Relaxed point defects in Al3PSe3 (Cmc21)

Each is one defect in a periodic cell, named by the atoms that it adds and removes. Nearby atoms may have rearranged, and its site needn't be the most stable one. Unless it was free, the lattice is the bulk crystal's, which may come from another functional.

One interstitial P atom (Al24P9Se24, charge -3), relaxed in r2SCAN:
57
Lattice="-7.6889 0 6.3635 -7.6889 0 -6.3635 0 -13.477 0" pbc="T T T"
P -7.71 -3.623 -5.377
Al -7.706 -5.533 -4.088
Al -9.312 -2.284 -4.103
Al -6.107 -2.281 -4.101
Al -9.672 -8.932 -4.004
Al -5.736 -8.935 -4.004
Se -9.53 -11.251 -3.281
Se -5.883 -11.253 -3.279
P -7.702 -7.836 -3.193
P -11.403 -1.176 -3.248
P -4.018 -1.172 -3.246
Se -7.71 -0.905 -3.055
Se -9.739 -4.516 -2.992
Se -5.671 -4.517 -2.995
Al -11.27 -1.044 -0.885
Al -4.151 -1.046 -0.883
Al -13.507 -11.388 -0.809
Al -1.909 -11.387 -0.811
Al -9.55 -11.165 -0.839
Al -5.861 -11.165 -0.837
Al -7.705 -7.767 -0.802
Al -9.778 -4.513 -0.614
Al -5.646 -4.51 -0.617
Al -13.696 -4.467 -0.505
Al -1.727 -4.469 -0.501
Se -13.258 -1.961 -0.16
Se -2.164 -1.968 -0.159
Se -13.324 -9.105 -0.097
Se -2.091 -9.104 -0.096
Se -9.757 -8.869 -0.113
Se -5.653 -8.869 -0.112
P -11.451 -12.308 -0.047
Se -7.706 -12.272 0.026
P -3.961 -12.31 -0.045
P -7.71 -5.585 0.124
Se -9.409 -2.212 0.086
Se -6.017 -2.208 0.082
Se -11.688 -5.575 0.184
Se -3.737 -5.569 0.19
Al -11.575 -12.44 2.334
Al -3.837 -12.443 2.335
Al -9.721 -9.007 2.329
Al -5.691 -9.006 2.331
Al -7.706 -5.64 2.517
Al -9.605 -2.224 2.536
Al -5.818 -2.222 2.532
Se -9.561 -11.323 3.093
Se -5.85 -11.322 3.095
P -7.706 -8.006 3.072
Se -11.538 -7.827 3.162
Se -3.87 -7.83 3.164
Se -7.712 -1.038 3.229
Se -9.672 -4.528 3.341
Se -5.741 -4.524 3.341
Al -7.708 -8.221 5.419
Se -7.708 -12.49 6.333
P -7.712 -6.173 6.262

One interstitial P atom (Al24P9Se24, charge +2, atomic moments summing to 0.6 μB), loosely relaxed in r2SCAN:
57
Lattice="-7.6889 0 6.3635 -7.6889 0 -6.3635 0 -13.477 0" pbc="T T T"
Al -9.527 -9.035 -4.039
Al -5.646 -8.986 -3.988
Al -7.624 -5.663 -3.998
Al -5.807 -2.209 -3.971
Al -9.499 -2.089 -3.971
Se -5.844 -11.286 -3.259
Se -9.47 -11.306 -3.239
P -7.634 -7.893 -3.193
Se -5.604 -4.541 -3.225
P -11.514 -1.121 -3.181
Se -7.626 -1.019 -3.155
Se -9.489 -4.374 -3.085
Al -1.856 -4.502 -0.86
Al -13.51 -11.291 -0.769
Al -9.492 -11.3 -0.782
Al -5.812 -11.304 -0.815
Al -1.806 -11.33 -0.819
Al -7.688 -7.882 -0.808
Al -13.339 -4.514 -0.786
Al -5.828 -4.469 -0.808
Al -11.516 -1.112 -0.789
Al -3.834 -1.114 -0.819
Al -9.691 -4.508 -0.628
Se -3.84 -5.854 -0.368
Se -13.317 -8.961 -0.086
Se -9.7 -8.97 -0.086
Se -5.637 -8.951 -0.094
Se -1.984 -8.996 -0.086
Se -13.543 -2.217 -0.056
Se -15.347 -12.461 0.014
Se -7.644 -12.441 0.026
P -3.815 -12.354 -0.023
P -11.501 -12.347 -0.016
Se -11.531 -5.756 -0.035
P -15.328 -5.621 -0.016
P -7.694 -5.642 0.024
Se -9.48 -2.189 -0.027
Se -5.847 -2.214 -0.031
Se -1.831 -2.244 -0.044
P -2.977 -6.26 1.771
Al -5.842 -9.036 2.297
Al -11.503 -12.373 2.368
Al -3.815 -12.364 2.36
Al -9.676 -8.988 2.373
Al -7.661 -5.631 2.4
Al -9.496 -2.169 2.418
Al -5.823 -2.194 2.42
Se -9.468 -11.293 3.1
Se -5.833 -11.276 3.132
Se -11.505 -7.792 3.135
Se -9.688 -4.519 3.097
Se -5.64 -4.528 3.118
P -7.7 -7.879 3.168
Se -3.843 -7.909 3.163
P -11.507 -1.14 3.173
Se -7.65 -1.041 3.237
Al -7.65 -7.882 5.556

One interstitial P atom (Al24P9Se24, charge -2, atomic moments summing to 0.4 μB), loosely relaxed in r2SCAN:
57
Lattice="-7.6889 0 6.3635 -7.6889 0 -6.3635 0 -13.477 0" pbc="T T T"
Se -7.688 -12.504 -6.313
P -7.691 -4.792 -5.835
Al -9.562 -2.267 -4.018
Al -5.817 -2.268 -4.014
Al -9.708 -8.934 -3.88
Al -5.677 -8.939 -3.887
Al -7.69 -5.566 -3.677
Se -9.487 -11.265 -3.223
Se -5.89 -11.27 -3.224
P -11.493 -1.102 -3.199
Se -7.69 -1.134 -3.23
P -3.884 -1.104 -3.196
P -7.69 -7.863 -3.109
Se -11.596 -7.812 -3.115
Se -3.79 -7.813 -3.121
Se -9.764 -4.522 -3.046
Se -5.616 -4.523 -3.048
Al -9.557 -11.251 -0.786
Al -5.817 -11.252 -0.786
Al -13.636 -11.214 -0.792
Al -1.734 -11.203 -0.793
Al -13.445 -4.593 -0.802
Al -1.935 -4.596 -0.802
Al -11.468 -1.046 -0.81
Al -3.911 -1.048 -0.807
Al -7.692 -7.792 -0.701
Al -9.694 -4.502 -0.611
Al -5.683 -4.499 -0.614
Se -9.744 -8.935 -0.108
Se -5.638 -8.934 -0.108
Se -13.415 -2.171 -0.082
Se -1.962 -2.175 -0.085
Se -7.687 -12.389 -0.001
P -11.561 -12.293 -0.038
P -3.812 -12.293 -0.039
Se -9.465 -2.145 -0.022
Se -5.917 -2.144 -0.022
Se -13.249 -8.993 0.067
Se -2.143 -8.986 0.075
Se -11.577 -5.672 0.1
Se -3.804 -5.674 0.1
P -7.687 -5.574 0.182
Al -11.568 -12.361 2.344
Al -3.807 -12.359 2.342
Al -9.713 -9.017 2.325
Al -5.67 -9.018 2.325
Al -9.541 -2.125 2.418
Al -5.838 -2.122 2.418
Al -7.689 -5.644 2.764
P -7.691 -8.043 2.96
Se -9.539 -11.309 3.106
Se -5.837 -11.311 3.108
Se -9.757 -4.409 3.113
Se -5.621 -4.406 3.115
Se -7.69 -0.982 3.228
P -7.69 -6.28 5.216
Al -7.698 -8.613 5.314

One interstitial Al atom (Al25P8Se24, charge +3), relaxed in r2SCAN:
57
Lattice="-7.6889 0 6.3635 -7.6889 0 -6.3635 0 -13.477 0" pbc="T T T"
Al -7.655 -12.458 -4.068
Al -9.641 -8.824 -4.038
Al -5.666 -8.825 -4.037
Al -7.654 -5.611 -4.01
Al -9.635 -2.304 -4.049
Al -5.674 -2.303 -4.049
Se -9.589 -11.234 -3.212
Se -5.718 -11.237 -3.211
P -7.652 -7.862 -3.189
Se -9.681 -4.554 -3.233
Se -5.628 -4.552 -3.233
Se -7.654 -1.172 -3.15
Se -11.494 -7.846 -3.105
Se -3.812 -7.847 -3.104
Al -13.371 -11.207 -0.793
Al -1.941 -11.206 -0.794
Al -7.656 -7.841 -0.791
Al -13.344 -4.561 -0.815
Al -9.669 -4.559 -0.768
Al -5.646 -4.556 -0.77
Al -1.975 -4.562 -0.813
Al -11.483 -1.181 -0.8
Al -3.83 -1.182 -0.8
Al -9.465 -11.26 -0.652
Al -5.846 -11.261 -0.651
Se -7.656 -12.553 -0.058
Se -9.693 -8.951 -0.059
Se -5.62 -8.952 -0.059
Se -13.311 -8.921 -0.089
Se -2.002 -8.919 -0.09
Se -13.545 -2.211 -0.086
Se -9.461 -2.235 -0.064
Se -5.854 -2.231 -0.066
Se -1.769 -2.212 -0.086
P -11.469 -12.385 -0.023
P -3.842 -12.386 -0.023
Se -11.516 -5.707 0.026
Se -3.803 -5.71 0.026
P -7.656 -5.607 -0.015
Al -11.384 -12.468 2.345
Al -3.923 -12.467 2.345
Al -9.649 -8.946 2.394
Al -5.659 -8.945 2.394
Al -7.654 -5.63 2.369
Al -9.463 -2.27 2.392
Al -5.847 -2.268 2.39
Se -9.698 -4.572 3.105
Se -5.612 -4.569 3.105
Se -9.451 -11.291 3.15
Se -5.854 -11.289 3.151
P -7.653 -7.887 3.151
P -11.466 -1.185 3.175
P -3.842 -1.185 3.175
Se -7.655 -1.051 3.181
Al -7.656 -7.818 5.517
Se -7.656 -12.46 6.27
P -7.659 -5.597 6.339

One interstitial Al atom (Al25P8Se24, charge +2, atomic moments summing to 0.3 μB), loosely relaxed in r2SCAN:
57
Lattice="-7.6889 0 6.3635 -7.6889 0 -6.3635 0 -13.477 0" pbc="T T T"
Al -7.218 -12.669 -4.231
Al -9.598 -8.929 -4.008
Al -5.628 -8.76 -4.005
Al -7.675 -5.607 -3.998
Al -9.668 -2.321 -4.023
Al -5.725 -2.248 -4.015
Se -9.392 -11.332 -3.285
P -7.644 -7.846 -3.186
Se -9.718 -4.58 -3.226
Se -5.649 -4.546 -3.24
Se -5.715 -11.072 -3.093
Se -11.438 -7.855 -3.119
Se -7.72 -1.241 -3.074
Al -1.965 -11.198 -0.867
Al -13.388 -11.218 -0.828
Al -7.656 -7.841 -0.79
Al -13.366 -4.552 -0.802
Al -9.686 -4.557 -0.762
Al -5.667 -4.553 -0.782
Al -1.987 -4.557 -0.801
Al -11.523 -1.154 -0.796
Al -3.841 -1.157 -0.787
Al -9.454 -11.278 -0.745
Al -5.837 -11.223 -0.59
P -11.477 -12.359 -0.054
Se -9.675 -8.967 -0.077
Se -13.321 -8.93 -0.067
Se -1.993 -8.93 -0.068
Se -13.564 -2.216 -0.064
Se -5.857 -2.235 -0.054
Se -1.79 -2.216 -0.062
Se -7.649 -12.524 -0.029
P -3.833 -12.37 0.002
Se -5.607 -8.904 -0.025
Se -11.535 -5.709 0.017
Se -3.823 -5.693 0.04
P -7.673 -5.605 -0.007
Se -9.511 -2.235 -0.048
Al -11.633 -12.49 2.3
Al -3.817 -12.424 2.372
Al -9.645 -8.989 2.376
Al -5.639 -8.911 2.416
Al -7.663 -5.641 2.379
Al -9.498 -2.265 2.407
Al -5.852 -2.269 2.397
Se -9.569 -11.324 3.089
Se -5.807 -11.264 3.113
Se -9.702 -4.574 3.119
Se -5.623 -4.576 3.115
P -7.661 -7.898 3.164
Se -11.434 -7.761 3.213
P -11.49 -1.188 3.198
P -3.861 -1.17 3.18
Se -7.67 -1.075 3.187
Al -7.658 -7.831 5.533
Se -7.684 -12.446 6.154
P -7.674 -5.601 6.348

Se in place of one Al atom (Al23P8Se25, charge +1), relaxed in r2SCAN:
56
Lattice="-7.6889 0 6.3635 -7.6889 0 -6.3635 0 -13.477 0" pbc="T T T"
Se -7.671 -12.379 -6.324
Al -9.689 -9.004 -3.972
Se -5.745 -8.944 -3.959
Al -7.668 -5.557 -3.998
Al -9.526 -2.205 -3.955
Al -5.812 -2.218 -3.963
Se -9.517 -11.286 -3.188
Se -9.71 -4.534 -3.236
Se -5.638 -4.536 -3.232
P -11.521 -1.151 -3.159
Se -5.995 -11.548 -3.094
P -7.726 -7.815 -3.114
Se -3.942 -7.691 -3.102
Se -7.659 -1.085 -3.126
Al -1.851 -11.265 -0.75
Al -13.538 -11.229 -0.824
Al -13.362 -4.512 -0.775
Al -9.677 -4.51 -0.775
Al -5.672 -4.512 -0.774
Al -1.974 -4.513 -0.771
Al -11.532 -1.109 -0.773
Al -3.827 -1.126 -0.78
Al -9.564 -11.276 -0.726
Al -5.857 -11.343 -0.687
Al -7.666 -7.848 -0.69
Se -13.246 -8.847 -0.414
P -3.825 -12.36 0.035
P -11.574 -12.33 0.019
Se -5.653 -8.982 -0.047
Se -9.738 -8.922 -0.046
Se -1.989 -8.937 -0.046
Se -11.515 -5.68 0.019
Se -3.823 -5.711 -0.027
P -15.357 -5.599 -0.011
P -7.672 -5.58 -0.004
Se -13.561 -2.198 -0.044
Se -9.495 -2.196 -0.046
Se -5.855 -2.207 -0.033
Se -1.798 -2.203 -0.039
Se -7.739 -12.439 0.109
Al -11.595 -12.41 2.412
Al -3.846 -12.39 2.411
Al -5.706 -8.982 2.414
Al -9.712 -8.939 2.387
Al -7.669 -5.595 2.381
Al -9.512 -2.22 2.401
Al -5.827 -2.224 2.421
Se -5.9 -11.311 3.094
P -7.731 -7.856 3.134
Se -9.698 -4.544 3.136
Se -5.631 -4.549 3.133
Se -9.612 -11.223 3.159
Se -3.826 -7.784 3.158
P -11.504 -1.172 3.194
Se -7.674 -1.074 3.227
Al -7.676 -7.83 5.515

P in place of one Al atom (Al23P9Se24, charge +2), relaxed in r2SCAN:
56
Lattice="-7.6889 0 6.3635 -7.6889 0 -6.3635 0 -13.477 0" pbc="T T T"
Se -7.706 -12.415 -6.307
Al -9.733 -9.029 -3.952
Al -7.608 -5.561 -4.003
Al -9.514 -2.211 -3.969
Al -5.825 -2.214 -3.979
P -5.796 -8.977 -3.945
Se -5.99 -11.205 -3.259
Se -9.531 -11.309 -3.219
P -7.633 -7.918 -3.194
Se -4.077 -7.847 -3.2
Se -9.662 -4.57 -3.24
Se -5.597 -4.528 -3.233
P -11.524 -1.16 -3.187
Se -7.658 -1.052 -3.16
P -3.852 -1.125 -3.18
Se -11.542 -7.834 -3.067
Al -13.542 -11.328 -0.779
Al -9.542 -11.268 -0.764
Al -13.339 -4.509 -0.795
Al -9.659 -4.521 -0.78
Al -5.653 -4.517 -0.773
Al -1.982 -4.497 -0.779
Al -11.528 -1.138 -0.801
Al -3.852 -1.123 -0.788
Al -1.863 -11.267 -0.743
Al -5.85 -11.237 -0.697
Al -7.628 -7.853 -0.715
Se -13.563 -2.199 -0.062
Se -9.493 -2.201 -0.06
Se -1.809 -2.186 -0.055
Se -7.686 -12.443 -0.01
P -11.536 -12.345 -0.009
P -3.86 -12.339 0.002
Se -9.7 -8.925 -0.047
Se -5.61 -8.931 -0.002
Se -2.032 -8.936 -0.029
Se -11.505 -5.683 0.014
Se -3.807 -5.73 -0.037
P -15.348 -5.564 -0.008
P -7.656 -5.598 -0.009
Se -5.868 -2.213 -0.046
Se -13.335 -8.925 0.055
Al -11.558 -12.383 2.359
Al -3.877 -12.395 2.396
Al -9.678 -8.968 2.385
Al -7.661 -5.593 2.39
Al -9.527 -2.198 2.389
Al -5.839 -2.227 2.407
Al -5.712 -8.977 2.454
Se -5.918 -11.293 3.149
Se -5.617 -4.553 3.115
Se -9.697 -4.534 3.127
Se -9.586 -11.237 3.153
P -7.723 -7.86 3.218
Se -7.68 -1.05 3.195
Al -7.733 -7.792 5.604

Al in place of one Se atom (Al25P8Se23, charge +1), relaxed in r2SCAN:
56
Lattice="-7.6889 0 6.3635 -7.6889 0 -6.3635 0 -13.477 0" pbc="T T T"
Al -7.689 -12.746 -5.842
Al -9.615 -2.159 -4.065
Al -5.762 -2.159 -4.066
Al -9.698 -8.898 -3.967
Al -5.675 -8.9 -3.965
Al -7.687 -5.609 -3.998
Se -7.687 -0.731 -3.707
Se -9.56 -11.234 -3.266
Se -5.813 -11.236 -3.263
Se -11.548 -7.766 -3.162
P -7.686 -7.848 -3.174
Se -3.823 -7.771 -3.158
Se -9.659 -4.423 -3.234
Se -5.715 -4.421 -3.234
Al -9.474 -11.235 -0.793
Al -5.905 -11.236 -0.791
Al -7.688 -7.855 -0.775
Al -13.38 -4.558 -0.821
Al -1.997 -4.556 -0.822
Al -9.682 -4.522 -0.766
Al -5.696 -4.517 -0.768
Al -11.44 -1.099 -0.801
Al -3.938 -1.097 -0.8
Al -13.422 -11.444 -0.597
Al -1.954 -11.44 -0.597
Se -7.69 -12.481 -0.06
Se -13.506 -2.185 -0.124
Se -9.452 -2.214 -0.052
Se -5.928 -2.209 -0.052
Se -1.872 -2.181 -0.123
P -11.356 -12.365 0.035
P -4.019 -12.363 0.035
Se -13.375 -9.036 -0.027
Se -9.705 -8.956 -0.015
Se -5.671 -8.956 -0.016
Se -2.005 -9.032 -0.029
Se -11.531 -5.68 0.009
Se -3.846 -5.674 0.01
P -7.687 -5.603 -0.012
Al -11.435 -12.336 2.416
Al -3.937 -12.335 2.415
Al -7.686 -5.636 2.374
Al -9.518 -2.199 2.414
Al -5.858 -2.198 2.416
Al -9.673 -8.984 2.466
Al -5.698 -8.983 2.464
Se -9.71 -4.522 3.103
Se -5.662 -4.521 3.104
P -7.684 -7.874 3.195
P -11.522 -1.111 3.176
P -3.855 -1.111 3.176
Se -7.688 -1.001 3.218
Se -9.456 -11.296 3.27
Se -5.913 -11.293 3.273
Al -7.689 -7.906 5.577
P -7.689 -5.621 6.343

Al in place of one Se atom (Al25P8Se23, charge +3), loosely relaxed in r2SCAN:
56
Lattice="-7.6889 0 6.3635 -7.6889 0 -6.3635 0 -13.477 0" pbc="T T T"
Al -7.767 -5.605 -3.951
Al -9.545 -9.11 -3.927
Al -5.626 -8.879 -3.86
Al -9.64 -2.225 -3.899
Al -5.945 -2.16 -3.91
Se -7.815 -0.825 -3.537
Se -5.867 -11.209 -3.234
P -7.681 -7.854 -3.151
Se -9.803 -4.517 -3.198
Se -5.76 -4.46 -3.205
P -3.968 -1.05 -3.197
Se -9.51 -11.376 -3.106
Se -3.776 -7.748 -3.051
Se -11.538 -8.203 -2.901
Al -12.109 -10.18 -1.368
Al -5.711 -11.175 -0.795
Al -7.708 -7.816 -0.774
Al -2.095 -4.641 -0.829
Al -13.53 -4.527 -0.823
Al -4.077 -1.036 -0.81
Al -11.535 -0.913 -0.826
Al -1.623 -11.669 -0.731
Al -9.786 -4.452 -0.745
Al -5.796 -4.53 -0.74
Al -9.275 -11.417 -0.612
Se -5.614 -8.851 -0.056
Se -13.618 -2.057 -0.059
P -3.792 -12.329 0.019
P -11.426 -12.157 -0.023
Se -1.833 -9.299 0.018
Se -9.622 -9.08 0.043
P -7.806 -5.575 0.013
P -0.108 -5.606 0.019
Se -2.066 -2.256 -0.041
Se -6.02 -2.207 -0.007
Se -9.593 -2.106 -0.002
Se -7.394 -12.497 0.1
Se -13.392 -8.802 0.096
Se -3.944 -5.667 0.098
Se -11.663 -5.531 0.089
Al -5.812 -9.033 2.332
Al -3.882 -12.365 2.382
Al -11.523 -12.252 2.373
Al -7.786 -5.636 2.384
Al -9.722 -2.217 2.443
Al -5.873 -2.244 2.439
Al -9.686 -8.992 2.533
Se -9.826 -4.537 3.114
Se -5.747 -4.55 3.125
Se -9.447 -11.328 3.181
P -7.694 -7.876 3.205
P -3.922 -1.119 3.181
Se -7.789 -1.023 3.23
Se -5.84 -11.266 3.315
Al -7.708 -7.876 5.585
Al -7.966 -0.569 5.744

Al in place of one Se atom (Al25P8Se23, charge -1), loosely relaxed in r2SCAN:
56
Lattice="-7.6889 0 6.3635 -7.6889 0 -6.3635 0 -13.477 0" pbc="T T T"
Al -7.753 -5.664 -3.974
Al -5.889 -2.219 -3.95
Al -5.77 -9.055 -3.939
Al -9.713 -8.938 -3.885
Al -9.594 -2.249 -3.943
Se -5.885 -11.4 -3.335
Se -9.488 -11.273 -3.215
P -7.714 -7.885 -3.218
Se -9.776 -4.555 -3.213
Se -5.736 -4.542 -3.21
P -3.877 -1.166 -3.187
Se -7.752 -1.069 -3.174
Se -3.906 -7.957 -2.985
Se -11.426 -7.76 -2.9
Al -5.628 -11.086 -0.869
Al -1.825 -11.336 -0.76
Al -13.458 -11.232 -0.818
Al -7.487 -7.811 -0.8
Al -2.092 -4.658 -0.766
Al -13.465 -4.498 -0.77
Al -9.78 -4.511 -0.753
Al -5.826 -4.546 -0.758
Al -3.849 -1.155 -0.795
Al -11.559 -1.084 -0.797
Al -9.439 -11.213 -0.747
Al -5.148 -8.665 -0.31
Se -15.297 -12.423 -0.022
P -3.78 -12.431 -0.004
P -11.459 -12.318 -0.023
Se -7.515 -12.26 0.002
Se -2.05 -8.998 -0.003
Se -13.338 -8.928 -0.009
Se -9.593 -8.902 0.034
Se -4.001 -5.824 0.024
P -0.06 -5.628 0.006
P -7.813 -5.548 0.018
Se -1.894 -2.351 -0.035
Se -13.602 -2.174 -0.043
Se -9.554 -2.194 -0.044
Se -5.888 -2.228 -0.045
Se -11.636 -5.638 0.083
Al -5.467 -8.8 2.252
Al -11.517 -12.384 2.354
Al -3.844 -12.343 2.379
Al -7.742 -5.664 2.396
Al -9.59 -2.26 2.411
Al -5.881 -2.214 2.406
Al -9.623 -8.988 2.466
Se -5.8 -11.175 3.123
Se -5.726 -4.528 3.147
Se -9.491 -11.319 3.152
P -7.628 -7.894 3.206
Se -9.784 -4.588 3.15
Se -7.747 -1.073 3.176
P -3.886 -1.132 3.179
Al -7.68 -7.877 5.581

Al in place of one Se atom (Al25P8Se23, charge -3), loosely relaxed in r2SCAN:
56
Lattice="-7.6889 0 6.3635 -7.6889 0 -6.3635 0 -13.477 0" pbc="T T T"
Se -7.729 -12.39 -6.328
P -7.673 -5.621 -6.349
Al -7.725 -5.731 -3.956
Al -5.816 -9.057 -3.92
Al -9.747 -8.906 -3.881
Al -9.558 -2.24 -3.934
Al -5.841 -2.244 -3.91
Se -9.559 -11.258 -3.191
Se -5.904 -11.336 -3.21
Se -3.893 -7.844 -3.16
Se -9.722 -4.551 -3.205
Se -5.707 -4.567 -3.195
Se -7.702 -1.083 -3.151
P -3.855 -1.141 -3.153
P -7.739 -7.909 -3.124
Al -13.543 -11.264 -0.802
Al -13.385 -4.536 -0.759
Al -1.946 -4.521 -0.781
Al -11.544 -1.094 -0.783
Al -1.946 -11.303 -0.739
Al -9.538 -11.244 -0.712
Al -9.635 -4.564 -0.734
Al -5.766 -4.605 -0.733
Al -3.866 -1.054 -0.745
Al -4.713 -8.423 -0.586
Al -7.233 -8.25 -0.554
Al -5.958 -10.684 -0.501
P -11.558 -12.354 0.011
Se -7.658 -12.384 -0.038
P -3.955 -12.309 0.021
Se -13.329 -8.955 -0.015
Se -9.738 -8.948 -0.009
Se -1.982 -8.95 -0.023
Se -11.537 -5.687 0.022
P -7.707 -5.702 0.005
Se -3.808 -5.687 0.009
Se -5.853 -2.27 -0.022
Se -13.556 -2.223 -0.011
Se -9.536 -2.216 -0.031
Se -1.839 -2.21 -0.023
Al -5.731 -8.937 1.782
Al -11.609 -12.342 2.392
Al -3.901 -12.327 2.396
Al -9.664 -8.981 2.401
Al -7.701 -5.705 2.365
Al -9.561 -2.224 2.419
Al -5.851 -2.235 2.424
Se -9.708 -4.542 3.145
Se -9.556 -11.304 3.171
Se -5.881 -11.27 3.166
P -7.682 -7.916 3.174
Se -3.989 -7.877 3.174
Se -5.688 -4.544 3.156
Se -7.704 -1.069 3.197
P -3.86 -1.145 3.193
Al -7.648 -7.875 5.528

Al in place of one Se atom (Al25P8Se23, charge +2, atomic moments summing to 0.4 μB), relaxed in r2SCAN:
56
Lattice="-7.6889 0 6.3635 -7.6889 0 -6.3635 0 -13.477 0" pbc="T T T"
Al -7.686 -12.307 -5.107
Al -9.621 -2.191 -4.089
Al -5.756 -2.19 -4.087
Al -9.696 -8.858 -3.984
Al -5.678 -8.858 -3.983
Al -7.688 -5.598 -4.014
Se -7.688 -0.819 -3.54
Se -9.528 -11.252 -3.325
Se -5.844 -11.251 -3.322
Se -9.675 -4.452 -3.257
Se -5.7 -4.451 -3.256
P -7.687 -7.846 -3.185
Se -11.557 -7.8 -3.135
Se -3.815 -7.805 -3.133
Al -9.48 -11.266 -0.77
Al -5.896 -11.268 -0.765
Al -7.689 -7.859 -0.785
Al -13.38 -4.545 -0.838
Al -9.686 -4.54 -0.793
Al -5.687 -4.536 -0.793
Al -2.003 -4.541 -0.839
Al -11.476 -1.136 -0.822
Al -3.903 -1.139 -0.821
Al -13.473 -11.328 -0.597
Al -1.903 -11.329 -0.598
Se -7.689 -12.524 -0.07
Se -13.541 -2.182 -0.138
Se -9.472 -2.223 -0.086
Se -5.911 -2.218 -0.085
Se -1.834 -2.177 -0.139
P -11.435 -12.375 0.01
P -3.942 -12.378 0.013
Se -13.369 -8.964 -0.044
Se -9.707 -8.987 -0.027
Se -5.671 -8.986 -0.028
Se -2.006 -8.963 -0.045
Se -11.542 -5.686 -0.006
Se -3.836 -5.687 -0.003
P -7.685 -5.611 -0.032
Al -11.419 -12.391 2.396
Al -3.954 -12.391 2.397
Al -7.687 -5.627 2.353
Al -9.508 -2.231 2.379
Al -5.867 -2.231 2.379
Al -9.664 -8.993 2.453
Al -5.707 -8.992 2.453
Se -9.722 -4.544 3.083
Se -5.652 -4.543 3.083
P -7.685 -7.875 3.165
P -11.513 -1.145 3.154
P -3.862 -1.145 3.154
Se -7.687 -1.033 3.189
Se -9.449 -11.315 3.279
Se -5.92 -11.313 3.284
Al -7.687 -7.836 5.537
P -7.693 -5.592 6.33

Al in place of one Se atom (Al25P8Se23, charge -2, atomic moments summing to 0.3 μB), loosely relaxed in r2SCAN:
56
Lattice="-7.6889 0 6.3635 -7.6889 0 -6.3635 0 -13.477 0" pbc="T T T"
Al -7.74 -5.686 -3.964
Al -5.751 -9.038 -3.929
Al -9.723 -8.925 -3.904
Al -9.583 -2.241 -3.942
Al -5.875 -2.23 -3.933
Se -5.884 -11.373 -3.3
Se -9.513 -11.271 -3.221
P -7.715 -7.898 -3.194
Se -9.759 -4.551 -3.213
Se -5.723 -4.551 -3.203
P -3.869 -1.163 -3.174
Se -7.735 -1.075 -3.16
Se -3.863 -7.899 -3.095
Se -11.497 -7.797 -2.973
Al -1.875 -11.302 -0.756
Al -13.485 -11.236 -0.802
Al -5.762 -11.005 -0.773
Al -2.033 -4.574 -0.764
Al -13.441 -4.513 -0.764
Al -9.727 -4.535 -0.75
Al -11.558 -1.091 -0.795
Al -3.851 -1.124 -0.775
Al -9.482 -11.237 -0.749
Al -7.424 -7.949 -0.739
Al -5.787 -4.576 -0.745
Al -5.073 -8.641 -0.324
Se -15.347 -12.398 -0.007
Se -7.596 -12.356 -0.029
P -3.848 -12.39 -0.003
P -11.498 -12.337 -0.007
Se -2.04 -8.962 -0.02
Se -13.314 -8.935 -0.01
Se -9.646 -8.935 -0.006
Se -3.899 -5.733 0.03
P -7.772 -5.607 0.011
P -0.035 -5.617 0.014
Se -1.848 -2.258 -0.03
Se -13.588 -2.191 -0.031
Se -9.553 -2.206 -0.042
Se -5.874 -2.245 -0.038
Se -11.6 -5.647 0.067
Al -5.566 -8.853 2.159
Al -11.538 -12.374 2.374
Al -3.867 -12.334 2.379
Al -9.63 -8.978 2.42
Al -7.732 -5.684 2.387
Al -9.578 -2.25 2.411
Al -5.874 -2.225 2.41
Se -5.835 -11.216 3.146
Se -9.756 -4.565 3.149
Se -5.715 -4.536 3.15
Se -9.507 -11.31 3.154
P -7.649 -7.901 3.21
Se -7.732 -1.068 3.181
P -3.882 -1.134 3.18
Al -7.671 -7.878 5.58
